Relaxed surfaces of KBaBAs2O8 (Cc)

Miller indices refer to the conventional cell with roughly a = 10.5 Å, b = 10.3 Å, c = 9.0 Å, beta = 123.3°. A slab's termination, or an adsorbate's site, needn't be the most stable one. Unless it was free, the lattice is the bulk crystal's, which may come from another functional.

A (110) slab (8 As, 4 B, 4 Ba, 4 K and 32 O atoms), relaxed in r2SCAN with the first 19 atoms held:
52
Lattice="7.3695 0 0 -3.5526 8.2478 0 0 0 29.1361" pbc="T T F"
As 0.347 2.713 12.217
Ba 4.169 2.679 12.241
O 1.615 3.879 12.404
O 0.293 5.798 12.595
O 2.749 5.868 12.842
B 1.503 5.16 13.108
As -0.382 7.288 13.164
O -0.652 2.532 13.524
O 4.295 0.196 13.574
O -1.487 7.061 14.376
O 1.37 5.065 14.554
K 3.297 8.002 14.583
O 3.327 3.007 14.816
K -1.248 4.329 15.531
As 2.483 4.227 15.576
Ba 3.156 0.528 16.384
O 3.455 5.291 16.391
O 1.24 3.503 16.536
O 5.654 1.35 16.774
O 1.71 1.943 7.845
O -0.221 7.881 8.423
K 6.084 0.847 8.885
As 2.549 1.042 8.925
Ba -0.33 5.718 9.724
O 1.213 0.385 9.955
O 3.628 1.848 9.955
O 2.158 6.493 10.167
O -0.539 3.008 10.853
O 4.606 5.256 10.96
B 1.306 0.219 11.349
As 3.365 6.312 11.272
O -1.046 7.631 11.636
O 3.895 7.85 11.86
O 1.499 1.429 12.183
O -0.533 6.282 17.599
O 0.636 0.153 17.735
As -0.552 1.289 17.943
B 1.315 3.373 17.964
O 2.467 2.518 18.303
O 0.021 2.837 18.432
O 1.527 4.652 18.715
Ba 4.21 5.831 18.736
As 0.307 5.85 18.961
O 1.547 7.091 19.309
B 4.889 0.192 19.533
O 6.019 0.974 19.512
O 3.637 0.667 19.722
As 3.022 2.356 19.952
O 4.266 3.43 20.144
O -0.686 5.559 20.237
O 1.835 2.241 21.059
K -0.621 3.089 21.142

A (110) slab (8 As, 4 B, 4 Ba, 4 K and 32 O atoms), relaxed in r2SCAN with the first 17 atoms held:
52
Lattice="7.3695 0 0 -3.5526 8.2478 0 0 0 28.8732" pbc="T T F"
O 1.615 3.879 12.141
O 0.293 5.798 12.332
O 2.749 5.868 12.579
B 1.503 5.16 12.845
As -0.382 7.288 12.901
O 4.295 0.196 13.311
O -0.652 2.532 13.261
O -1.487 7.061 14.113
O 1.37 5.065 14.291
K 3.297 8.002 14.32
O 3.327 3.007 14.554
As 2.483 4.227 15.313
K -1.248 4.329 15.268
Ba 3.156 0.528 16.122
O 3.455 5.291 16.128
O 1.24 3.503 16.274
O 5.654 1.35 16.511
O -0.058 7.72 8.122
As 2.722 0.91 8.578
K 6.057 0.615 8.995
O 1.314 0.37 9.546
O 3.747 1.801 9.585
Ba -0.328 5.567 9.669
O 2.178 6.321 9.862
O -0.489 2.957 10.544
O 4.614 5.179 10.703
B 1.347 0.195 11.004
As 3.365 6.228 11.014
O -1.042 7.605 11.315
O 3.876 7.845 11.378
O 1.511 1.412 11.801
As 0.358 2.691 11.958
Ba 4.173 2.658 12.05
O 0.698 0.114 17.009
O -0.292 6.306 17.266
As -0.484 1.139 17.59
B 1.334 3.295 17.729
O 2.511 2.468 17.928
O 0.07 2.674 18.144
O 1.506 4.531 18.499
As 0.314 5.787 18.731
Ba 4.084 5.845 18.694
O 3.941 0.657 18.896
O 6.427 0.413 19.087
As 3.208 2.132 19.51
O 1.486 6.828 19.463
B 5.057 0.059 19.642
O 4.319 3.34 19.76
O -0.884 5.352 19.778
O 2.017 1.866 20.606
K -0.578 2.765 20.866
O 5.09 0.511 20.961

A (100) slab (12 As, 6 B, 6 Ba, 6 K and 48 O atoms), relaxed in r2SCAN with the first 26 atoms held:
78
Lattice="8.9804 0 0 0 10.4128 0 0 0 28.2972" pbc="T T F"
K 7.385 4.464 12.225
K 2.895 5.948 12.225
O 4.265 0.629 12.579
O 8.755 9.783 12.579
O 8.802 2.149 12.836
O 4.311 8.263 12.836
B 5.485 1.39 12.862
B 0.995 9.022 12.862
O 6.55 0.401 13.016
O 2.06 10.012 13.016
As 8.185 0.741 13.473
As 3.695 9.672 13.473
O 2.786 3.115 13.65
O 7.277 7.298 13.65
O 5.45 2.191 14.076
O 0.96 8.222 14.076
O 4.833 4.907 14.209
O 0.343 5.506 14.209
As 4.24 3.376 14.421
As 8.731 7.037 14.421
O 8.414 0.666 15.111
O 3.924 9.746 15.111
Ba 0.577 3.242 15.583
Ba 5.067 7.171 15.583
O 4.068 2.891 16.072
O 8.558 7.522 16.072
K 8.419 0.657 8.389
O 0.713 2.974 8.354
O 5.203 7.439 8.354
K 3.929 9.756 8.389
O 5.463 4.555 8.456
O 0.973 5.858 8.456
B 6.638 4.02 8.903
B 2.148 6.392 8.903
O 7.719 4.843 9.004
O 3.229 5.57 9.004
As 0.423 4.354 9.175
As 4.913 6.059 9.175
O 6.741 2.698 9.255
O 2.25 7.715 9.255
O 4.007 1.92 9.495
O 8.497 8.492 9.495
O 6.142 0.177 9.809
O 1.651 10.236 9.809
As 5.521 1.689 10.081
As 1.031 8.724 10.081
O 0.848 4.413 10.772
O 5.338 6 10.772
Ba 2.063 1.984 11.43
Ba 6.553 8.429 11.43
O 5.702 2.3 11.68
O 1.212 8.113 11.68
K 5.706 0.78 16.717
K 1.216 9.633 16.717
O 7.261 3.123 17.001
O 2.642 4.516 17.004
O 7.132 5.897 17.004
O 2.771 7.289 17.001
B 3.878 3.761 17.272
B 8.369 6.652 17.272
O 4.953 4.755 17.399
O 0.463 5.658 17.399
O 1.367 1.849 17.581
O 5.857 8.564 17.581
As 6.611 4.445 17.811
As 2.121 5.968 17.811
O 3.852 2.883 18.417
O 8.343 7.53 18.417
O 3.395 0.18 18.46
O 7.886 10.233 18.46
As 2.639 1.658 18.701
As 7.129 8.754 18.701
O 6.949 4.333 19.413
O 2.459 6.08 19.413
Ba 8.436 2.091 19.515
Ba 3.946 8.322 19.515
O 1.941 1.838 20.198
O 6.432 8.574 20.198

A (22-1) slab (12 As, 6 B, 6 Ba, 6 K and 48 O atoms), relaxed in r2SCAN with the first 36 atoms held:
78
Lattice="7.3695 0 0 0.2776 14.8957 0 0 0 29.168" pbc="T T F"
O 5.2 12.271 12.268
O 2.115 7.955 12.595
O 4.519 6.567 12.702
As 0.347 3.694 12.811
Ba 4.169 3.652 12.818
As 6.313 11.064 12.809
K 2.582 11.176 12.814
O 4.295 0.835 12.901
O 2.343 14.136 13.001
O 5.07 9.988 13.345
O 1.615 4.653 13.5
As 3.307 7.326 13.558
K 7.127 14.885 13.606
O 6.718 2.947 13.9
O 7.285 11.652 14.013
O 0.293 6.285 14.527
O 6.319 8.36 14.451
B 5.132 9.211 14.576
B 1.503 5.485 14.702
O 3.868 8.502 14.694
O 2.749 6.237 14.78
O 3.327 2.796 15.268
O 3.299 11.961 15.385
Ba 3.434 14.773 15.564
As 6.987 7.364 15.702
O 5.319 9.986 15.801
O 1.37 4.755 15.952
O 5.654 0.438 16.279
O 0.966 13.947 16.386
As 2.483 3.548 16.493
K 6.122 3.66 16.498
Ba 0.616 11.032 16.502
As 4.164 11.073 16.495
O 0.743 8.215 16.585
O 5.883 6.62 16.685
O 1.24 2.471 17.029
O 3.091 3.097 7.853
Ba 3.008 0.654 8.229
O 1.283 5.105 8.849
O 0.988 14.342 8.776
O 5.52 0.632 8.959
K 6.112 3.823 9.147
As 2.333 3.879 9.15
O 1.179 2.534 9.639
As 7.113 14.869 9.708
O 3.49 4.035 10.359
O 6.6 13.472 10.737
O 2.446 0.941 10.769
B 1.224 1.811 10.864
O 4.227 13.854 10.877
O 7.362 0.985 11.013
B 5.38 13.205 11.26
O 7.112 10.296 11.593
O 6.836 4.584 11.71
As 3.136 0.029 12.029
Ba 7.034 7.351 12.02
O 1.428 2.546 12.107
O 5.45 12.027 17.235
As 7.168 14.777 17.242
K 3.281 7.214 17.276
O 3.157 10.343 17.564
O 3.49 4.143 17.664
O 2.502 0.77 18.072
B 5.28 13.097 18.109
B 1.358 1.719 18.284
O 0.062 0.994 18.388
O 4.042 13.475 18.449
O 6.468 13.686 18.459
O 6.777 4.229 19.036
O 1.568 2.408 19.496
As 3.408 14.852 19.483
O 4.404 0.823 20.075
Ba 4.244 3.554 20.137
As 0.478 3.705 20.219
O 2.273 14.18 20.428
O 1.748 4.65 20.74
K 6.999 0.375 21.013
O 6.871 2.931 21.347
